Relaxed surfaces of Cd3GeO5 (P21)

Miller indices refer to the conventional cell with roughly a = 5.1 Å, b = 7.0 Å, c = 7.0 Å, beta = 90.2°. A slab's termination, or an adsorbate's site, needn't be the most stable one. Unless it was free, the lattice is the bulk crystal's, which may come from another functional.

A (110) slab (18 Cd, 6 Ge and 30 O atoms), relaxed in r2SCAN with the first 22 atoms held:
54
Lattice="7.0002 0 0 -0.0161 8.6208 0 0 0 26.476" pbc="T T F"
O 3.818 6.45 11.036
Cd 6.911 0.151 11.083
O 3.134 2.332 11.3
O 0.377 2.422 11.292
Cd 3.252 0.023 11.423
Cd 5.259 2.864 11.984
Ge 1.764 3.017 12.171
O 1.819 4.775 12.248
O 5.133 0.664 12.521
O 1.467 7.822 12.612
Cd 3.7 5.624 13.195
Cd 0.04 5.986 13.178
O 5.469 4.24 13.612
O 1.75 2.541 13.855
Ge 5.188 0.196 14.218
O 5.186 7.068 14.153
Cd 1.693 0.327 14.421
O 3.818 0.815 15.138
O 6.575 0.85 15.054
Cd 6.895 3.136 15.184
O 3.118 5.317 15.402
O 0.361 5.408 15.393
O 3.153 8.11 7.246
O 0.313 8.198 7.207
Cd 2.908 6.048 7.692
Cd 5.306 8.442 7.879
Ge 1.716 0.19 8.005
O 1.864 1.93 8.107
O 5.008 6.297 8.412
O 2.007 4.534 8.826
Cd 3.612 2.797 9.12
Cd 0.152 2.946 9.074
O 5.452 1.394 9.378
O 1.73 8.254 9.737
O 5.311 4.086 10.037
Ge 5.177 5.837 10.07
Cd 1.65 6.042 10.361
O 6.55 6.509 10.954
Cd 3.229 2.988 15.557
Cd 5.219 5.707 15.944
Ge 1.747 5.979 16.321
O 1.896 7.754 16.454
O 1.452 2.165 16.743
O 5.113 3.537 16.707
Cd 0.09 0.398 17.211
Cd 3.83 8.551 17.245
O 5.614 7.211 17.526
O 1.587 5.489 17.984
O 5.304 1.187 18.264
Ge 5.107 2.923 18.413
Cd 1.708 3.328 18.56
Cd 6.474 5.698 18.657
O 6.55 3.654 19.176
O 3.688 3.36 19.27
